Relaxed structures from a DFT study of amorphous IrSi; melt-quenched

They can include metastable forms, forms that only their symmetry keeps from distorting, and reference structures, such as a clean host or a free molecule. Many lattices were held, and may come from another functional. Learned potentials proposed many of the starting structures, and made any amorphous part.

A cell of the glass (70 Ir and 70 Si atoms), relaxed in PBEsol with its volume free:
140
Lattice="12.7017 0 0 0 12.7017 0 0 0 12.7017" pbc="T T T"
Ir 3.965 4.095 0.005
Ir 7.917 10.025 0.043
Ir 5.105 10.779 0.047
Si 3.76 1.733 0.211
Si 8.873 7.937 0.513
Si 7.779 3.28 0.561
Ir 0.963 7.508 0.605
Si 5.963 8.702 0.605
Ir 0.542 10.294 0.562
Ir 2.781 12.315 0.589
Ir 8.169 5.603 0.71
Si 2.986 6.363 0.724
Ir 0.059 4.851 0.818
Ir 5.334 6.524 0.814
Si 11.339 11.701 0.803
Si 10.199 2.079 0.869
Si 8.632 12.049 1.178
Ir 10.972 7.062 1.32
Ir 3.322 8.909 1.256
Si 2.137 3.889 1.445
Si 10.339 4.708 1.352
Ir 7.009 1.104 1.798
Si 5.277 3.252 1.945
Si 11.337 9.393 1.884
Si 5.555 12.034 1.981
Si 0.933 12.213 2.015
Si 0.003 2.924 2.231
Ir 11.653 0.799 2.271
Si 7.98 9.665 2.537
Si 3.246 10.933 2.515
Ir 4.156 1.188 2.572
Si 6.741 5.962 2.698
Si 0.104 6.271 2.653
Si 1.074 9.408 2.657
Ir 3.84 5.107 2.756
Ir 8.666 7.376 2.83
Ir 5.598 9.85 2.768
Ir 10.045 11.155 2.848
Ir 7.537 3.735 2.893
Si 4.548 7.559 2.94
Ir 10.365 3.15 3.137
Ir 2.17 7.398 3.161
Si 8.614 1.515 3.498
Ir 2.002 2.96 3.642
Si 10.808 7.473 3.873
Si 6.007 0.922 4.08
Si 12.025 11.94 4.215
Ir 1.55 11.18 4.263
Si 2.605 0.748 4.39
Ir 5.065 3.185 4.41
Si 9.148 4.772 4.393
Ir 11.956 9.535 4.378
Si 2.169 5.324 4.513
Ir 6.366 7.586 4.487
Ir 4.284 11.748 4.569
Si 12.244 2.808 4.735
Ir 9.084 9.293 4.699
Ir 10.547 0.933 4.851
Si 4.854 5.622 4.94
Ir 0.136 6.7 4.954
Si 1.609 8.732 5.049
Si 5.913 9.988 5.163
Si 7.239 3.107 5.336
Si 9.518 11.494 5.363
Ir 7.832 0.831 5.615
Ir 9.272 6.767 5.627
Ir 0.656 0.851 5.746
Ir 11.114 4.476 5.998
Si 4.232 7.87 6.038
Si 3.488 2.868 6.168
Ir 1.264 3.721 6.212
Si 5.721 12.399 6.264
Si 7.035 6.424 6.448
Ir 3.176 9.939 6.386
Ir 7.546 10.941 6.637
Si 9.854 2.409 6.651
Ir 3.122 5.885 6.738
Si 11.879 9.247 6.734
Si 1.332 11.478 6.835
Ir 3.189 0.334 6.889
Ir 8.524 4.414 6.906
Ir 5.66 4.596 6.93
Ir 5.5 1.911 7.049
Si 8.682 8.783 6.997
Ir 11.457 6.915 7.178
Ir 6.258 8.565 7.216
Ir 9.775 -0.001 7.374
Si 0.756 5.728 7.381
Ir 1.305 8.058 7.416
Si 1.32 1.945 7.765
Si 12.019 0.067 8.049
Si 7.224 3.013 8.228
Si 9.28 6.559 8.173
Si 11.444 3.844 8.326
Ir 3.827 7.903 8.527
Ir 0.085 10.454 8.6
Ir 5.784 12.45 8.623
Si 4.451 5.625 8.73
Ir 10.226 8.834 8.796
Si 6.515 10.242 8.779
Si 8.063 0.433 8.908
Ir 7.067 6.089 8.874
Ir 1.239 4.157 9.007
Si 2.296 9.669 9.036
Si 3.289 12.151 9.028
Ir 9.499 2.358 9.14
Si 9.788 11.123 9.139
Si 12.344 7.792 9.197
Si 4.733 1.84 9.38
Ir 12.347 1.921 9.493
Si 5.791 8.069 9.717
Ir 2.364 1.562 9.826
Ir 11.022 5.823 9.797
Ir 5.672 3.958 9.862
Si 2.208 7.154 10.038
Ir 4.399 10.264 10.029
Ir 7.613 11.377 10.421
Si 3.2 3.774 10.459
Si 7.795 3.096 10.62
Si 8.744 9.096 10.625
Si 8.781 5.81 10.661
Ir 1.698 11.63 10.782
Si 12.452 4.238 10.943
Ir 0.735 8.893 10.904
Si 12.106 11.01 10.897
Si 10.735 1.085 10.961
Ir 4.356 0.163 11.084
Ir 7.186 7.387 11.446
Ir 1.803 5.446 11.466
Ir 9.996 11.663 11.584
Ir 9.728 3.867 11.699
Si 11.916 7.003 11.726
Si 1.268 1.014 11.879
Si 6.204 5.075 11.895
Si 2.907 9.859 11.863
Ir 8.54 1.207 12.101
Ir 6.007 2.333 12.097
Ir 10.718 9.114 12.101
Si 6.459 12.64 12.167
Ir 12.197 2.39 12.393

A cell of the glass (70 Ir and 70 Si atoms), relaxed in PBEsol with its volume free:
140
Lattice="12.7178 0 0 0 12.7178 0 0 0 12.7178" pbc="T T T"
Si 7.038 10.632 0.037
Ir 8.415 1.176 0.106
Si 5.126 3.031 0.094
Ir 11.679 11.573 0.116
Si 2.405 3.029 0.234
Si 11.348 7.358 0.188
Ir 1.657 12.128 0.193
Ir 9.359 5.869 0.271
Si 12.663 1.269 0.377
Ir 1.168 5.034 0.367
Si 5.003 6.657 0.44
Ir 3.885 0.984 0.508
Si 11.57 4.593 1.002
Si 9.118 3.602 1.065
Ir 0.707 7.846 1.13
Si 6.261 0.986 1.304
Si 4.462 9.106 1.363
Si 9.901 12.473 1.456
Ir 6.898 3.263 1.659
Ir 6.937 6.1 1.808
Ir 3.47 11.14 1.908
Ir 7.658 11.792 1.858
Ir 1.689 1.634 2.136
Si 11.021 2.279 2.141
Si 8.986 7.46 2.065
Ir 7.152 8.979 2.162
Ir 0.34 10.336 2.194
Ir 3.253 7.322 2.36
Ir 11.087 8.47 2.373
Ir 2.972 4.193 2.51
Si 9.308 9.951 2.51
Ir 11.96 0.141 2.559
Si 1.143 5.935 2.581
Si 5.539 11.577 2.723
Si 4.029 1.904 2.771
Si 5.269 4.511 2.815
Ir 0.116 3.826 2.863
Ir 10.419 5.696 2.975
Si 2.342 9.424 3.136
Si 1.574 12.184 3.133
Si 5.488 7.212 3.252
Ir 9.141 3.069 3.437
Si 8.153 5.316 3.732
Ir 4.855 9.572 3.813
Ir 5.94 0.858 3.901
Ir 0.699 7.846 3.907
Ir 9.71 11.799 3.862
Si 8.311 0.962 4.139
Si 1.063 2.02 4.382
Ir 6.608 3.478 4.539
Si 11.076 7.408 4.505
Si 7.214 9.576 4.507
Ir 11.504 2.127 4.561
Ir 11.676 9.946 4.599
Si 2.461 4.104 4.803
Si 10.893 4.403 4.842
Ir 2.875 11.181 4.822
Ir 3.527 6.19 4.868
Si 11.764 12.361 4.955
Si 5.415 11.674 5.272
Si 1.109 6.089 5.391
Si 1.083 9.92 5.418
Ir 5.924 7.643 5.507
Si 4.783 2.22 5.577
Si 5.478 5.139 5.664
Ir 7.747 11.608 5.705
Si 8.714 3.127 5.914
Ir 7.808 5.583 6.096
Si 10.018 10.594 6.148
Si 8.211 7.988 6.226
Ir 9.695 0.792 6.277
Ir 2.436 2.287 6.263
Ir 0.13 4.078 6.274
Si 4.631 9.49 6.274
Si 1.81 12.452 6.507
Ir 4.097 0.211 6.749
Ir 10.522 8.143 6.662
Ir 12.505 1.061 6.814
Ir 6.913 1.855 6.8
Ir 0.876 8.08 6.785
Si 2.987 7.318 6.917
Ir 10.127 4.747 7.105
Si 12.08 6.217 7.164
Ir 2.812 10.388 7.563
Si 10.636 2.479 7.733
Ir 4.302 5.511 7.687
Ir 5.822 11.01 7.72
Si 6.447 6.626 7.829
Si 2.5 3.989 7.859
Ir 8.428 9.77 7.867
Si 10.92 12.122 7.904
Si 5.251 3.268 8.016
Si 8.098 12.302 8.036
Ir 4.687 8.227 8.295
Ir 8.766 6.851 8.385
Ir 0.485 11.686 8.528
Si 1.285 1.205 8.757
Si 7.634 2.725 8.872
Si 1.241 9.342 8.915
Ir 3.52 1.922 9.042
Si 4.042 12.144 8.979
Ir 0.723 4.904 9.051
Ir 12.354 7.573 9.139
Si 10.317 9.079 9.051
Ir 6.291 0.692 9.162
Si 10.759 5.711 9.215
Si 6.507 9.413 9.304
Ir 11.639 1.146 9.656
Ir 9.67 3.541 9.807
Ir 9.666 11.544 9.826
Si 5.023 5.421 9.95
Ir 6.611 7.107 10.178
Ir 5.723 3.133 10.397
Si 12.515 3.196 10.38
Si 2.42 3.688 10.355
Ir 2.655 10.942 10.391
Si 8.543 5.592 10.542
Si 3.872 8.786 10.504
Ir 12.052 9.953 10.486
Ir 5.745 11.265 10.803
Si 7.766 12.641 10.841
Si 0.902 6.177 10.945
Ir 10.173 7.586 10.896
Si 0.363 12.127 10.852
Si 4.7 1.015 11.011
Ir 8.121 9.486 11.022
Ir 1.621 8.36 11.08
Ir 1.44 1.643 11.214
Si 7.941 2.959 11.364
Ir 11.545 5.126 11.392
Si 10.307 0.33 11.56
Ir 3.855 4.835 11.946
Si 10.195 9.942 11.968
Ir 6.78 4.955 12.089
Ir 5.644 8.756 12.162
Ir 10.785 2.633 12.276
Si 3.981 11.383 12.342
Si 7.68 7.468 12.375
Si 0.816 9.907 12.594
Si 2.623 6.902 12.663

A cell of the glass (70 Ir and 70 Si atoms), relaxed in PBEsol with its volume free:
140
Lattice="12.6657 0 0 0 12.6657 0 0 0 12.6657" pbc="T T T"
Ir 6.666 0.756 0.035
Ir 1.503 1.296 0.053
Ir 1.654 9.828 0.349
Ir 10.476 12.573 0.284
Ir 9.809 8.514 0.425
Ir 1.069 6.946 0.562
Ir 9.021 2.132 0.72
Si 7.292 8.98 0.692
Ir 8.054 11.173 0.747
Si 3.6 8.588 0.829
Si 6.685 2.796 1.111
Ir 5.567 7.231 1.08
Ir 11.714 2.622 1.161
Ir 4.125 3.328 1.17
Ir 5.302 10.262 1.244
Si 8.099 6.45 1.283
Si 12.633 12.63 1.313
Si 11.386 6.917 1.367
Ir 4.283 0.365 1.497
Si 9.966 4.281 1.495
Si 2.565 5.168 1.466
Si 3.073 10.983 1.742
Ir 11.843 10.401 1.802
Si 0.969 8.685 2.233
Si 0.746 3.693 2.292
Si 5.005 5.361 2.33
Si 9.588 12.196 2.334
Si 6.421 12.255 2.305
Si 3.169 2.009 2.82
Ir 3.319 7.118 2.77
Si 8.438 2.855 2.898
Ir 7.362 8.004 2.926
Si 8.283 10.132 2.909
Ir 0.827 1.417 2.99
Ir 6.227 3.581 3.26
Ir 8.671 5.196 3.308
Ir 1.208 5.606 3.429
Si 11.373 2.244 3.575
Si 5.111 8.509 3.61
Si 0.201 11.62 3.602
Ir 2.495 12.169 3.622
Si 11.587 8.952 3.714
Ir 11.252 6.584 3.794
Ir 9.434 1.091 4.04
Ir 4.783 10.822 4.038
Ir 10.19 10.779 4.149
Ir 5.335 1.086 4.251
Si 9.22 7.528 4.256
Ir 1.196 8.222 4.504
Ir 7.37 11.81 4.463
Ir 4.959 5.627 4.728
Si 2.762 4.543 4.93
Si 2.385 10.174 4.995
Ir 2.689 2.101 5.076
Si 12.444 4.772 5.107
Ir 11.831 0.275 5.199
Si 7.413 1.609 5.17
Si 7.399 4.254 5.229
Si 4.869 3.242 5.33
Si 3.277 7.207 5.294
Ir 8.015 9.288 5.268
Si 9.93 5.152 5.373
Si 3.874 12.575 5.599
Ir 11.016 3.041 5.789
Ir 7.809 6.483 5.86
Si 9.541 12.311 5.905
Si 12.085 7.392 5.998
Si 0.563 2.008 6.121
Ir 5.352 8.155 6.089
Ir 12.134 9.893 6.094
Si 6.058 10.523 6.11
Ir 1.615 12.193 6.301
Ir 1.489 5.999 6.373
Si 9.893 9.663 6.628
Ir 3.752 10.453 6.933
Ir 8.372 2.84 6.99
Ir 6.036 4.346 7.132
Ir 3.315 3.825 7.299
Ir 5.463 0.009 7.379
Ir 11.515 5.407 7.375
Ir 1.522 8.638 7.434
Ir 8.057 11.257 7.357
Si 12.01 11.988 7.372
Si 9.307 6.196 7.653
Si 6.484 6.916 7.808
Si 4.987 2.278 7.908
Si 3.86 8.073 7.883
Ir 10.098 0.726 7.973
Ir 8.439 8.428 8.013
Si 3.112 0.102 8.123
Si 7.65 0.88 8.107
Si 10.54 3.141 8.194
Ir 1.594 1.954 8.317
Si 1.32 4.57 8.275
Si 0.155 7.079 8.539
Si 12.392 9.798 8.541
Ir 5.795 9.421 8.714
Si 2.53 10.138 9.028
Si 12.136 1.344 9.12
Si 7.127 3.337 9.112
Si 4.221 5.095 9.112
Ir 1.014 11.929 9.089
Ir 2.416 6.683 9.228
Si 9.17 11.208 9.42
Ir 9.175 4.57 9.52
Si 5.102 11.594 9.455
Ir 6.468 5.595 9.71
Ir 6.101 1.252 9.829
Ir 12.377 3.706 9.764
Si 8.992 7.022 9.939
Ir 10.401 9.164 9.879
Ir 3.834 2.849 10.036
Ir 11.288 6.299 10.077
Si 7.777 9.186 10.23
Ir 11.16 12.115 10.249
Si 5.482 7.794 10.413
Ir 3.353 0.051 10.591
Ir 10.095 2.122 10.624
Si 1.646 2.562 10.704
Ir 7.127 11.365 10.69
Si 0.843 5.842 10.889
Ir 0.081 9.972 10.878
Ir 3.845 9.788 11.032
Si 1.832 8.323 11.057
Si 8.612 0.418 11.358
Ir 6.078 3.428 11.594
Si 12.028 1.235 11.745
Si 8.465 3.729 11.727
Si 3.388 4.487 11.712
Ir 3.7 6.936 11.682
Ir 7.511 7.361 11.69
Si 1.481 11.798 11.669
Si 11.8 7.898 11.752
Si 11.285 4.042 11.875
Si 5.744 5.66 12.042
Si 4.409 1.622 12.058
Si 10.77 10.389 12.145
Si 5.016 11.727 12.091
Ir 9.718 5.765 12.341
Ir 1.097 4.124 12.499
